Relaxed crystal structures

MgFeO2 (P-1), relaxed in r2SCAN+U:
{"group": "P-1", "cell": {"a": 6.03, "b": 6.031, "c": 6.041, "alpha": 119.34, "beta": 90.65, "gamma": 119.75}, "sites": [["Mg", "1a", 0, 0, 0], ["Mg", "1b", 0, 0, 0.5], ["Mg", "1d", 0.5, 0, 0], ["Mg", "1e", 0.5, 0.5, 0], ["Fe", "1c", 0, 0.5, 0], ["Fe", "1f", 0.5, 0, 0.5], ["Fe", "1g", 0, 0.5, 0.5], ["Fe", "1h", 0.5, 0.5, 0.5], ["O", "2i", 0.2401, 0.4832, 0.2253], ["O", "2i", 0.2407, 0.995, 0.7547], ["O", "2i", 0.2532, 0.0005, 0.2532], ["O", "2i", 0.2657, 0.4999, 0.7482]]}

LiFeO2 (C2/c), relaxed in r2SCAN+U:
{"group": "C2/c", "cell": {"a": 10.277, "b": 5.831, "c": 5.085, "beta": 111.03}, "sites": [["Fe", "8f", 0.1282, 0.14, 0.0148], ["Li", "8f", 0.1169, 0.6179, 0.0007], ["O", "4e", 0, 0.1157, 0.25], ["O", "4e", 0, 0.6453, 0.25], ["O", "8f", 0.2555, 0.382, 0.2341]]}
